Relaxed structures from a DFT study of these cases:
- a C vacancy with 3 N in place of 3 Si beside it near the interface of SiO2 on the polar faces of 4H-SiC
- a C vacancy near the interface of SiO2 on the polar faces of 4H-SiC

They can include metastable forms and reference structures, such as a clean host or a free molecule. Learned potentials proposed many of the starting structures, and made any amorphous part.

A periodic cell (C90H8N3O63Si117, charge +1), relaxed in r2SCAN:
281
Lattice="11.0972 0 0 -0.4268 11.089 0 -0.8096 0.6209 25.9901" pbc="T T T"
C 4.042 4.63 0.526
C 3.149 7.623 0.647
C 4.918 1.626 0.664
C 6.136 6.86 0.726
C 8.253 9.029 0.72
C 10.831 0.113 0.783
C 7.941 1.042 0.758
C 1.866 2.38 0.783
C 9.994 3.051 0.808
C 7.012 3.888 0.806
C 0.954 5.301 0.751
C 9.165 6.068 0.835
C 0.162 8.288 0.828
C 5.285 9.811 0.805
C 2.297 10.559 0.78
Si 3.609 2.892 1.247
Si 2.736 5.85 1.19
Si 5.716 5.127 1.316
Si 7.013 10.321 1.289
Si 1.438 0.659 1.399
Si 6.575 2.172 1.37
Si 0.586 3.578 1.403
Si 8.718 4.317 1.41
Si 7.832 7.321 1.37
Si 4.856 8.08 1.354
Si 1.875 8.816 1.361
Si 9.961 9.5 1.394
Si 4.014 11.039 1.379
Si 9.613 1.365 1.514
Si -0.245 6.583 1.458
C 3.6 2.892 3.188
C 5.706 5.107 3.226
C 2.733 5.839 3.157
C 4.856 8.066 3.247
C 7.01 10.31 3.218
C 1.444 0.666 3.286
C 6.57 2.146 3.265
C 0.597 3.606 3.29
C 8.712 4.354 3.291
C -0.244 6.567 3.317
C 7.852 7.316 3.262
C 1.881 8.801 3.258
C 9.975 9.52 3.284
C 4.011 11.03 3.266
C 9.577 1.386 3.357
Si 2.321 4.12 3.843
Si 6.145 0.423 3.883
Si 3.161 1.172 3.874
Si 0.186 1.893 3.945
Si 8.273 2.63 3.913
Si 5.287 3.384 3.865
Si 10.421 4.839 3.918
Si 7.413 5.59 3.883
Si 4.43 6.335 3.856
Si 1.476 7.065 3.875
Si 9.558 7.802 3.909
Si 6.569 8.57 3.862
Si 3.583 9.299 3.885
Si 0.595 10.024 3.902
Si 8.7 10.749 3.922
C 6.136 0.409 5.79
C 3.158 1.164 5.79
C 0.172 1.895 5.827
C 8.264 2.627 5.805
C 5.289 3.374 5.779
C 2.324 4.116 5.769
C 10.415 4.84 5.805
C 7.414 5.59 5.787
C 4.439 6.335 5.778
C 1.471 7.062 5.778
C 9.559 7.804 5.796
C 6.566 8.568 5.772
C 3.58 9.291 5.789
C 0.596 10.029 5.806
C 8.692 10.755 5.812
Si 1.453 0.672 6.434
Si 9.546 1.394 6.418
Si 6.553 2.128 6.396
Si 3.594 2.88 6.402
Si 0.618 3.624 6.413
Si 8.697 4.355 6.412
Si 5.709 5.096 6.416
Si 2.745 5.835 6.418
Si -0.244 6.572 6.394
Si 7.84 7.327 6.39
Si 4.866 8.066 6.407
Si 1.878 8.789 6.411
Si 9.982 9.53 6.42
Si 6.986 10.281 6.436
Si 4.002 11.01 6.406
C 1.453 0.689 8.338
C 9.537 1.402 8.296
C 6.534 2.102 8.308
C 3.606 2.86 8.333
C 0.635 3.629 8.296
C 8.694 4.345 8.3
C 5.705 5.078 8.333
C 2.746 5.825 8.323
C -0.246 6.578 8.271
C 7.831 7.336 8.269
C 4.869 8.068 8.316
C 1.874 8.784 8.304
C 9.978 9.543 8.306
C 3.973 10.986 8.339
C 6.975 10.299 8.352
Si 4.843 1.592 8.884
Si 10.028 3.112 8.884
Si 6.97 3.799 8.926
Si 1.027 5.355 8.94
Si 9.129 6.114 8.855
Si 6.14 6.817 8.921
Si 3.169 7.56 8.938
Si 0.157 8.297 8.92
Si 8.261 9.057 8.926
Si -0.7 11.281 8.926
Si 7.837 0.949 8.987
Si 1.917 2.425 8.982
Si 3.995 4.567 8.992
Si 5.265 9.796 8.981
Si 2.256 10.503 8.953
C 10.073 3.12 10.738
C 9.123 6.138 10.702
N 2.084 10.456 10.708
C 7.008 3.65 10.813
C 1.023 5.373 10.844
C 6.124 6.766 10.805
C 3.172 7.598 10.834
C 0.148 8.301 10.807
C 8.238 9.1 10.819
C -0.68 11.328 10.805
C 7.811 1.111 10.941
C 2.04 2.522 10.921
C 3.903 4.473 10.936
C 5.197 9.852 10.952
Si 8.742 4.357 11.14
Si 1.51 0.695 11.364
Si 5.731 4.971 11.412
Si -0.291 6.576 11.426
Si 7.84 7.307 11.421
Si 1.855 8.829 11.391
Si 9.996 9.581 11.412
Si 9.598 1.478 11.496
N 6.895 2.242 11.525
Si 0.614 3.656 11.489
Si 2.725 5.863 11.488
Si 4.882 8.03 11.516
Si 7.003 10.378 11.492
N 3.375 3.117 11.558
C 4.406 10.889 11.617
C 8.768 4.383 12.857
C 6.703 2.224 13.079
C 3.533 2.983 13.143
C 4.105 10.982 13.078
C 1.497 0.674 13.188
C 5.826 5.098 13.25
C -0.28 6.566 13.324
C 7.899 7.294 13.309
C 1.899 8.841 13.251
C 10.026 9.586 13.275
C 7.051 10.302 13.348
C 0.564 3.659 13.415
C 2.776 5.901 13.378
C 4.941 8.045 13.43
C 9.622 1.484 13.458
Si 3.212 1.171 13.7
Si 5.333 3.399 13.73
Si 6.233 0.508 13.809
Si 7.64 5.457 13.82
Si 8.385 2.915 13.886
Si 10.206 4.828 13.894
Si 4.557 6.288 13.928
Si 1.425 7.122 13.904
Si 9.601 7.843 13.863
Si 0.642 10.069 13.858
Si 0.28 1.901 13.978
Si 2.241 4.225 14.01
Si 6.677 8.548 13.996
Si 3.588 9.214 13.985
Si 8.762 10.816 13.95
C 8.71 4.436 15.18
H 1.263 7.256 15.347
O 6.027 0.653 15.41
O 3.098 1.023 15.357
O 5.389 3.483 15.389
O 4.831 6.085 15.535
O 9.557 7.984 15.488
O 0.752 10.249 15.49
O 0.578 1.693 15.618
O 1.999 4.468 15.634
O 7.017 8.609 15.62
O 3.353 8.97 15.606
O 8.76 10.567 15.576
Si 1.702 0.576 16.127
Si 8.523 9.057 16.147
H 8.674 4.469 16.264
Si 5.191 4.752 16.404
Si 6.209 0.823 17.02
O 2.529 6.718 17.028
H 10.459 1.731 17.088
Si 2.441 5.105 17.071
Si 3.104 8.239 17.067
O 7.465 1.813 17.25
O 3.901 4.455 17.331
O 6.331 5.068 17.498
O 1.84 0.424 17.727
O 4.888 1.513 17.675
O 4.561 8.204 17.739
O 8.847 9.019 17.699
O 6.047 10.436 17.659
O 10.024 1.48 17.912
O 2.069 9.058 18.003
Si 8.628 2.144 18.338
O 1.548 4.605 18.32
O 8.79 3.765 18.472
Si 5.632 9.112 18.522
O 9 6.495 18.636
Si 8.452 8.006 18.894
O 6.837 8.106 18.91
Si 1.532 10.323 18.871
Si 4.555 2.226 19.108
Si 5.913 5.009 19.112
O 2.991 2.598 19.272
O 5.478 3.491 19.414
Si 8.737 5.086 19.418
H 4.878 5.974 19.466
O 0.106 10.085 19.594
O 8.161 1.451 19.729
Si 1.893 3.713 19.651
O 4.989 9.614 19.9
O 7.238 5.254 20.005
O 2.579 10.614 20.09
O 4.993 1.167 20.234
O 0.52 3.021 20.164
O 9.103 8.59 20.237
O 9.79 4.884 20.62
Si 4.121 10.76 20.611
Si -0.962 9.718 20.767
O 2.437 4.651 20.886
Si 8.668 1.167 21.239
Si -0.527 3.614 21.268
O 9.267 10.994 21.261
O 9.514 2.481 21.697
O 1.053 6.699 21.763
O -0.194 9.041 22.029
O 7.355 0.928 22.184
Si 1.644 5.244 22.18
O 4.546 10.658 22.172
O 0.393 4.22 22.48
Si 0.195 7.656 22.749
Si 5.625 11.518 23.044
O 9.964 6.824 23.22
O 2.515 5.488 23.526
O 5.195 1.547 23.816
O 1.133 7.935 24.049
O 8.826 4.476 24.125
O 9.738 2.036 24.332
O 4.127 3.698 24.254
O 5.063 5.992 24.336
O 3.923 8.189 24.293
O 6.663 8.243 24.309
O 6.156 10.654 24.294
O 2.605 1.595 24.392
O 2.382 10.129 24.363
O 8.7 10.372 24.356
O -0.016 11.247 24.354
Si 9.586 5.897 24.486
Si 3.667 5.169 24.623
Si 4.073 2.194 24.757
Si 5.303 7.514 24.844
Si 2.427 8.569 24.781
Si 7.3 9.673 24.849
Si 1.484 11.328 24.924
Si 9.614 11.632 24.903
Si 8.779 3.132 25.062
O 7.42 2.152 25.35
O -0.102 5.674 25.309
O 8.545 6.778 25.379
H 0.973 3.012 25.678
H 6.231 4.496 25.701
H -0.668 8.859 25.723
H 4.445 10.442 25.702

A periodic cell (C90H8N3O63Si117, net moment 1 μB), relaxed in r2SCAN:
281
Lattice="11.0972 0 0 -0.4268 11.089 0 -0.8096 0.6209 25.9901" pbc="T T T"
C 4.043 4.646 0.512
C 4.92 1.641 0.648
C 3.152 7.643 0.634
C 0.951 5.315 0.734
C 6.136 6.878 0.713
C 8.255 9.045 0.713
C 10.828 0.129 0.77
C 7.939 1.054 0.75
C 1.865 2.396 0.761
C 9.988 3.063 0.791
C 7.011 3.903 0.789
C 9.163 6.081 0.825
C 0.164 8.307 0.815
C 5.287 9.828 0.793
C 2.3 10.577 0.763
Si 3.608 2.908 1.232
Si 2.735 5.87 1.172
Si 5.718 5.145 1.304
Si 4.857 8.1 1.348
Si 7.013 10.335 1.288
Si 1.437 0.676 1.384
Si 6.577 2.187 1.359
Si 0.581 3.591 1.385
Si 8.715 4.33 1.401
Si -0.245 6.601 1.442
Si 7.832 7.337 1.364
Si 1.878 8.837 1.352
Si 9.962 9.517 1.389
Si 4.017 11.055 1.368
Si 9.611 1.38 1.509
C 2.732 5.866 3.126
C 6.573 2.164 3.248
C 3.599 2.913 3.161
C 5.709 5.13 3.204
C 4.858 8.091 3.237
C 1.888 8.826 3.244
C 7.011 10.328 3.213
C 1.444 0.682 3.265
C 9.576 1.402 3.349
C 0.589 3.621 3.262
C 8.71 4.368 3.276
C -0.243 6.588 3.297
C 7.853 7.337 3.25
C 9.977 9.539 3.274
C 4.017 11.05 3.25
Si 5.292 3.404 3.842
Si 2.312 4.148 3.803
Si 4.431 6.359 3.839
Si 6.148 0.446 3.882
Si 3.162 1.189 3.854
Si 0.187 1.907 3.933
Si 8.272 2.646 3.914
Si 10.419 4.86 3.898
Si 7.418 5.61 3.87
Si 1.476 7.093 3.858
Si 9.561 7.82 3.902
Si 6.571 8.59 3.862
Si 3.587 9.328 3.889
Si 0.598 10.041 3.893
Si 8.701 10.766 3.923
C 5.293 3.402 5.736
C 2.306 4.159 5.695
C 6.144 0.438 5.785
C 3.158 1.188 5.751
C 0.176 1.905 5.814
C 8.263 2.643 5.807
C 10.412 4.867 5.776
C 7.426 5.612 5.764
C 4.442 6.364 5.752
C 1.472 7.101 5.754
C 9.564 7.824 5.786
C 6.571 8.588 5.769
C 3.591 9.335 5.798
C 0.6 10.042 5.791
C 8.695 10.769 5.812
Si 3.574 2.926 6.318
Si 1.467 0.675 6.419
Si 9.55 1.407 6.422
Si 6.538 2.157 6.415
Si 0.615 3.65 6.368
Si 8.703 4.373 6.404
Si 5.72 5.12 6.38
Si 2.738 5.865 6.37
Si -0.235 6.594 6.383
Si 7.847 7.344 6.387
Si 4.868 8.093 6.409
Si 1.891 8.82 6.42
Si 9.989 9.545 6.423
Si 6.984 10.302 6.445
Si 4.013 11.07 6.429
C 3.542 2.952 8.155
C 0.618 3.652 8.233
C 1.479 0.668 8.319
C 9.543 1.401 8.3
C 6.5 2.144 8.325
C 8.713 4.36 8.292
C 5.729 5.108 8.274
C 2.736 5.868 8.256
C -0.225 6.594 8.26
C 7.848 7.347 8.264
C 4.874 8.099 8.314
C 1.904 8.818 8.324
C 9.994 9.547 8.309
C 6.975 10.314 8.363
C 4.011 11.102 8.36
Si 1.894 2.434 8.863
Si 10.047 3.112 8.872
Si 6.989 3.824 8.912
Si 3.998 4.62 8.857
Si 1.046 5.353 8.911
Si 9.152 6.123 8.851
Si 6.152 6.83 8.911
Si 3.18 7.558 8.938
Si 0.188 8.31 8.922
Si 8.271 9.068 8.93
Si -0.665 11.279 8.932
Si 7.819 0.971 8.992
Si 4.727 1.812 8.983
Si 5.251 9.841 9.004
Si 2.364 10.531 8.989
C 2.186 2.455 10.747
C 10.171 3.075 10.73
C 3.996 4.322 10.742
C 9.172 6.112 10.698
C 7.072 3.628 10.802
C 1.071 5.326 10.819
C 6.159 6.723 10.798
C 3.215 7.463 10.843
C 0.203 8.287 10.81
C 8.249 9.086 10.818
C -0.565 11.283 10.816
C 7.839 1.085 10.945
N 3.704 2.788 10.922
C 2.55 10.469 10.937
C 5.161 9.841 10.963
Si 8.813 4.314 11.129
Si 1.658 0.698 11.421
Si 5.756 4.891 11.396
Si -0.233 6.537 11.42
Si 7.87 7.273 11.411
Si 1.932 8.724 11.449
Si 10.028 9.552 11.408
Si 9.666 1.435 11.493
N 6.889 2.206 11.501
Si 0.754 3.594 11.469
Si 2.796 5.69 11.47
Si 4.903 7.982 11.492
Si 6.959 10.348 11.478
C 3.949 10.558 11.614
C 8.808 4.316 12.844
C 6.687 2.165 13.086
C 5.834 5.024 13.248
N 4.043 10.885 13.181
C 1.548 0.636 13.261
C -0.248 6.502 13.318
C 7.918 7.238 13.299
C 1.903 8.746 13.312
C 10.024 9.532 13.264
C 7.027 10.252 13.346
C 0.637 3.582 13.412
C 2.822 5.776 13.376
C 4.945 8.008 13.423
C 9.657 1.426 13.461
Si 6.195 0.443 13.769
Si 7.664 5.388 13.8
Si 8.408 2.847 13.873
C 3.631 2.855 13.872
Si 5.362 3.347 13.921
Si 10.261 4.748 13.878
Si 4.581 6.221 13.919
Si 1.465 6.997 13.923
Si 9.621 7.779 13.853
Si 0.63 10.001 13.877
Si 8.756 10.766 13.941
Si 3.212 1.128 13.952
Si 0.317 1.845 14.005
Si 6.686 8.488 13.987
Si 3.569 9.115 14.03
Si 2.322 4.093 14.126
C 8.761 4.374 15.158
O 5.953 0.598 15.371
H 1.314 7.112 15.367
O 3.086 0.585 15.516
O 5.818 3.594 15.537
O 4.848 6.085 15.537
O 9.566 7.925 15.481
O 0.594 10.12 15.526
O 7.024 8.544 15.615
O 3.379 8.889 15.643
O 8.744 10.51 15.568
O 0.611 1.619 15.656
O 1.843 4.532 15.683
Si 8.53 8.995 16.135
Si 1.612 0.402 16.196
H 8.716 4.407 16.243
Si 5.267 4.804 16.46
Si 6.181 0.777 16.982
H 10.476 1.765 17.106
Si 2.439 5.066 17.083
O 2.545 6.68 17.109
Si 3.124 8.184 17.112
O 7.467 1.726 17.215
O 3.907 4.389 17.248
O 6.269 5.263 17.641
O 6.012 10.394 17.633
O 4.885 1.487 17.663
O 8.845 8.961 17.695
O 4.58 8.141 17.781
O 1.29 11.431 17.803
O 10.023 1.508 17.92
O 2.109 9.03 18.048
Si 8.593 2.109 18.32
O 1.585 4.578 18.369
O 8.684 3.732 18.482
Si 5.629 9.089 18.534
O 8.96 6.446 18.647
Si 8.444 7.966 18.902
Si 1.521 10.261 18.927
O 6.837 8.104 18.956
Si 4.572 2.206 19.091
Si 5.882 5.032 19.227
O 3.01 2.563 19.288
O 5.495 3.475 19.387
Si 8.694 5.045 19.438
O 0.105 9.986 19.646
O 8.144 1.398 19.712
Si 1.915 3.674 19.677
H 4.816 5.916 19.694
O 4.976 9.604 19.904
O 7.228 5.235 20.106
O 2.566 10.601 20.136
O 5.007 1.148 20.222
O 0.546 2.971 20.187
O 9.1 8.527 20.255
O 9.799 4.831 20.592
Si 4.118 10.752 20.618
Si -0.985 9.662 20.797
O 2.448 4.607 20.924
Si 8.657 1.132 21.221
Si -0.523 3.573 21.261
O 9.24 10.947 21.257
O 9.514 2.438 21.675
O 1.046 6.674 21.767
O -0.22 9.02 22.074
O 7.348 0.918 22.176
Si 1.633 5.218 22.192
O 4.543 10.653 22.179
O 0.376 4.197 22.482
Si 0.193 7.629 22.762
Si 5.621 11.52 23.042
O 9.955 6.802 23.209
O 2.496 5.477 23.539
O 5.194 1.56 23.797
O 8.803 4.476 24.11
O 1.14 7.915 24.052
O 4.141 3.712 24.244
O 9.729 2.047 24.317
O 5.053 6.014 24.318
O 3.923 8.213 24.279
O 6.661 8.26 24.296
O 2.36 10.134 24.336
O 8.697 10.386 24.345
O 6.153 10.669 24.298
O -0.019 11.271 24.34
O 2.611 1.606 24.373
Si 9.568 5.89 24.48
Si 3.667 5.178 24.621
Si 4.077 2.208 24.746
Si 5.3 7.533 24.834
Si 2.425 8.581 24.774
Si 7.3 9.687 24.846
Si 1.482 11.343 24.909
Si 9.61 11.646 24.894
Si 8.767 3.136 25.054
O 7.413 2.155 25.338
O -0.115 5.674 25.294
O 8.532 6.781 25.365
H 0.971 3.026 25.656
H 6.232 4.51 25.684
H -0.666 8.884 25.709
H 4.452 10.457 25.69

A periodic cell (C90H8N3O63Si117, charge -3), relaxed in r2SCAN:
281
Lattice="11.0972 0 0 -0.4268 11.089 0 -0.8096 0.6209 25.9901" pbc="T T T"
C 4.072 4.645 0.488
C 4.949 1.643 0.63
C 3.183 7.639 0.61
C 10.868 0.122 0.743
C 7.979 1.05 0.719
C 1.903 2.39 0.736
C 0.987 5.312 0.708
C 6.169 6.876 0.681
C 8.29 9.041 0.676
C 2.335 10.573 0.742
C 10.03 3.061 0.761
C 7.049 3.902 0.751
C 9.2 6.082 0.792
C 0.203 8.305 0.787
C 5.321 9.828 0.768
Si 3.641 2.905 1.224
Si 2.769 5.867 1.164
Si 6.616 2.185 1.333
Si 5.753 5.142 1.279
Si 7.869 7.336 1.337
Si 4.891 8.1 1.33
Si 1.915 8.834 1.343
Si 7.051 10.331 1.268
Si 1.477 0.672 1.373
Si 0.624 3.587 1.366
Si 8.755 4.33 1.37
Si -0.207 6.601 1.42
Si 10 9.513 1.369
Si 4.051 11.053 1.356
Si 9.652 1.374 1.483
C 3.641 2.909 3.137
C 2.773 5.862 3.106
C 1.492 0.677 3.244
C 6.618 2.16 3.209
C 0.642 3.616 3.23
C 8.762 4.369 3.231
C 5.75 5.129 3.168
C 7.897 7.335 3.211
C 4.896 8.091 3.211
C 1.934 8.825 3.226
C 10.021 9.533 3.244
C 7.056 10.321 3.178
C 4.056 11.048 3.226
C 9.629 1.394 3.309
C -0.196 6.59 3.264
Si 5.333 3.401 3.822
Si 2.361 4.142 3.803
Si 7.465 5.609 3.836
Si 4.473 6.359 3.824
Si 6.612 8.581 3.843
Si 6.191 0.437 3.856
Si 3.208 1.188 3.858
Si 0.238 1.903 3.918
Si 8.328 2.642 3.872
Si 10.479 4.859 3.867
Si 1.521 7.094 3.851
Si 9.604 7.817 3.887
Si 3.632 9.331 3.892
Si 0.641 10.037 3.889
Si 8.746 10.76 3.904
C 6.193 0.423 5.732
C 3.211 1.19 5.746
C 8.335 2.641 5.732
C 5.34 3.398 5.699
C 2.365 4.152 5.689
C 10.493 4.867 5.722
C 7.481 5.608 5.709
C 4.484 6.366 5.723
C 1.524 7.104 5.735
C 6.612 8.572 5.732
C 0.237 1.901 5.779
C 9.609 7.816 5.759
C 3.641 9.344 5.798
C 0.646 10.038 5.772
C 8.741 10.761 5.775
Si 6.614 2.142 6.337
Si 8.791 4.376 6.323
Si 5.772 5.124 6.341
Si 1.518 0.671 6.433
Si 9.613 1.403 6.397
Si 3.628 2.922 6.355
Si 0.675 3.638 6.376
Si 2.783 5.864 6.372
Si -0.183 6.592 6.373
Si 7.889 7.335 6.375
Si 4.913 8.09 6.417
Si 1.938 8.825 6.432
Si 10.03 9.541 6.42
Si 7.027 10.284 6.424
Si 4.072 11.087 6.455
C 9.616 1.393 8.239
C 6.63 2.136 8.179
C 3.602 2.959 8.203
C 0.687 3.635 8.225
C 8.834 4.377 8.167
C 5.804 5.11 8.215
C 2.78 5.871 8.244
C -0.171 6.594 8.236
C 7.884 7.334 8.24
C 1.534 0.656 8.299
C 4.909 8.09 8.313
C 1.953 8.828 8.318
C 10.026 9.537 8.285
C 7.006 10.278 8.295
C 4.087 11.158 8.393
Si 7.137 3.832 8.644
Si 4.073 4.659 8.845
Si 9.201 6.121 8.822
Si 10.104 3.09 8.852
Si 1.084 5.332 8.915
Si 6.193 6.825 8.93
Si 0.225 8.314 8.922
Si 8.297 9.057 8.936
Si -0.621 11.268 8.945
Si 7.913 0.905 8.975
Si 4.93 1.922 8.956
Si 1.936 2.397 8.972
Si 3.209 7.556 8.957
Si 5.295 9.85 9.02
Si 2.414 10.56 9.013
N 7.37 3.621 10.332
N 5.035 3.061 10.501
C 10.101 3.057 10.701
C 4.107 4.551 10.695
C 9.173 6.074 10.66
C 7.994 0.789 10.755
C 1.871 2.329 10.754
C 1.038 5.284 10.81
C 6.178 6.801 10.834
C 0.198 8.264 10.793
C 8.249 8.992 10.809
C -0.583 11.211 10.81
C 6.184 3.638 10.944
C 3.204 7.417 10.855
C 2.541 10.435 10.936
C 5.135 9.816 10.961
Si 8.822 4.288 11.084
Si 1.587 0.678 11.42
Si 9.572 1.37 11.432
Si 0.689 3.509 11.442
Si -0.246 6.52 11.396
Si 7.896 7.262 11.415
Si 9.993 9.523 11.397
Si 2.724 5.645 11.513
Si 4.868 8.03 11.526
Si 1.919 8.718 11.458
Si 6.973 10.333 11.458
N 3.961 10.694 11.586
Si 5.612 5.209 11.653
C 8.614 4.287 12.789
C 3.993 10.916 13.176
C 1.472 0.642 13.269
C -0.315 6.487 13.283
C 7.884 7.242 13.299
C 1.849 8.733 13.315
C 9.988 9.52 13.263
C 7.002 10.258 13.336
C 9.57 1.421 13.423
C 0.549 3.582 13.399
C 2.748 5.784 13.407
C 5.739 5.111 13.478
C 4.882 8.025 13.451
C 6.577 2.167 13.725
Si 10.151 4.726 13.797
Si 7.604 5.41 13.84
Si 9.579 7.778 13.846
Si 6.125 0.438 13.894
Si 3.178 1.148 13.92
Si 8.257 2.806 13.867
C 3.56 2.907 13.928
Si 1.388 7.005 13.904
Si 0.589 10.009 13.868
Si 8.7 10.762 13.92
Si 0.218 1.836 13.966
Si 4.468 6.304 14.043
Si 6.637 8.516 13.961
Si 3.523 9.208 14.027
Si 2.234 4.099 14.143
Si 5.296 3.362 14.177
C 8.749 4.413 15.115
H 1.222 7.101 15.349
O 3.002 0.663 15.537
O 9.525 7.91 15.488
O 0.55 10.122 15.532
O 5.418 11.236 15.533
O 0.479 1.617 15.643
O 6.968 8.517 15.607
O 8.707 10.487 15.569
O 1.766 4.561 15.728
O 4.596 6.254 15.694
O 3.282 8.88 15.662
O 5.63 3.796 15.801
Si 8.465 8.974 16.112
Si 1.533 0.439 16.161
H 8.787 4.494 16.198
Si 5.078 5.021 16.644
Si 6.1 0.633 17.03
H 10.376 1.722 17.012
Si 2.26 5.14 17.137
Si 3.026 8.208 17.113
O 7.367 1.634 17.218
O 2.299 6.759 17.214
O 3.747 4.584 17.474
O 4.815 1.42 17.678
O 8.695 8.915 17.7
O 6.089 5.484 17.832
O 4.476 8.108 17.833
O 1.181 11.489 17.793
O 9.959 1.581 17.879
O 5.969 10.364 17.899
O 2.091 9.117 18.09
Si 8.499 2.097 18.267
O 1.398 4.561 18.402
O 8.523 3.724 18.459
O 8.838 6.423 18.686
Si 5.5 9.021 18.657
Si 8.327 7.947 18.925
Si 1.446 10.339 18.909
Si 4.527 2.179 19.072
O 6.728 8.072 19.121
O 2.966 2.559 19.276
O 5.452 3.451 19.372
Si 5.79 5.032 19.374
Si 8.598 5.005 19.442
O 0.028 10.014 19.621
O 8.124 1.403 19.7
Si 1.85 3.646 19.657
H 4.748 5.822 20.027
O 4.764 9.496 20.016
O 4.961 1.127 20.224
O 0.525 2.898 20.236
O 7.178 5.168 20.215
O 2.441 10.697 20.174
O 9.054 8.512 20.253
O 9.765 4.778 20.541
Si 4.004 10.758 20.643
Si 10.062 9.656 20.77
O 2.403 4.577 20.909
Si 8.621 1.127 21.198
Si -0.561 3.547 21.254
O 9.19 10.932 21.266
O 9.471 2.425 21.696
O 1.052 6.677 21.743
O -0.237 9.021 22.041
O 7.307 0.909 22.148
Si 1.608 5.207 22.17
O 4.455 10.698 22.21
O 0.328 4.216 22.471
Si 0.203 7.641 22.729
Si 5.594 11.519 23.028
O 9.973 6.804 23.184
O 2.486 5.464 23.515
O 5.233 1.577 23.824
O 1.158 7.932 24.015
O 8.836 4.474 24.086
O 4.136 3.712 24.215
O 9.792 2.053 24.301
O 5.057 6.012 24.282
O 3.943 8.209 24.25
O 6.684 8.252 24.265
O 2.39 10.132 24.319
O 8.709 10.403 24.312
O 6.155 10.645 24.258
O 0.011 11.25 24.317
O 2.634 1.599 24.352
Si 9.603 5.887 24.455
Si 3.667 5.179 24.596
Si 4.09 2.215 24.743
Si 5.321 7.528 24.808
Si 2.447 8.578 24.753
Si 7.318 9.687 24.816
Si 1.509 11.336 24.896
Si 9.644 11.643 24.873
Si 8.816 3.133 25.032
O 7.47 2.142 25.304
O -0.078 5.68 25.263
O 8.567 6.784 25.331
H 1.013 3.016 25.631
H 6.267 4.509 25.647
H -0.618 8.888 25.682
H 4.481 10.459 25.666
